Computed properties of MgMn2O8 (P-3m1)

The starting structure is a guess, made by putting other elements into another crystal's structure, and relaxing or resizing it with learned potentials.

How was it computed?
Structure relaxed by r2SCAN+D3(BJ) in our DFT code. Relaxed separately: the hybrid HSE06+D3 (VASP) and rVV10 (our DFT code).

Computing times, on virtual CPUs of a shared AMD EPYC server
Method | k-points | One run
r2SCAN+D3(BJ) (our DFT code) | 6×6×5 | 34 s on 1 CPU
r2SCAN+D3(BJ) (VASP) | 6×6×5 | not given
rVV10 (our DFT code) | 6×6×5 | 22 s on 1 CPU
r2SCAN+rVV10 (our DFT code) | 6×6×5 | 14 s on 1 CPU
mTASK (VASP) | 6×6×5 | not given
HSE06+D3 (VASP) | 3×3×3 | not given
HSEsol (our DFT code) | 3×3×3 | 34 s on 1 CPU
One run is the wall time to compute the 11-atom cell from scratch, at fixed geometry with those k-points, plus any analysis of its bands, orbitals and charges, which differs between methods. Semilocal runs correct the energies, forces and stresses of HSE06+D3 (VASP) and HSEsol (our DFT code) for a coarse k-mesh, and a single run's time leaves them out.

The properties listed below are for a state with no moment on Mn. The formation energy's elemental references include antiferromagnetic fcc Mn. HSE06+D3 (VASP): In tests on layered crystals, this functional mostly had a layer's own lattice within 1%, but put the layers 2 to 3% too far apart. The HSE06+D3 k-mesh is coarse, which can put its gap about 0.05 eV off.

Where are the atoms?
data_MgMn2O8
_symmetry_space_group_name_H-M 'P-3m1'
_symmetry_Int_Tables_number 164
_cell_length_a 5.552
_cell_length_b 5.552
_cell_length_c 5.527
_cell_angle_alpha 90
_cell_angle_beta 90
_cell_angle_gamma 120
loop_
_atom_site_label
_atom_site_fract_x
_atom_site_fract_y
_atom_site_fract_z
O1 0.6667 0.3333 0.412
O2 0.1759 0.3518 0.2107
Mg1 0 0 0
Mn1 0.3333 0.6667 0.3046

Mg has 6 O at 2.05 Å; Mn has 4 O at 1.57 to 1.60 Å.

What is known of its stability?
At 0 K, rVV10 finds it unstable, with imaginary vibration at the zone centre (down to 44i cm⁻¹).

What does the calculation predict?
Property | r2SCAN+D3(BJ) | HSE06+D3 | rVV10
Band gap (eV) | 1.83 | 3.04 | 1.49
Formation energy (eV/atom) | −1.511 | n/a | −1.655
Volume per atom (Å³) | 13.41 | 14.80 | 13.76
Harmonic-mean electron mass (m_e) | 3.088 | n/a | 3.144
Highest TO phonon at Γ (cm⁻¹) | n/a | n/a | 981

In r2SCAN+D3(BJ) the gap is indirect; the valence edge is mainly O p; the conduction edge is mainly Mn d and O p.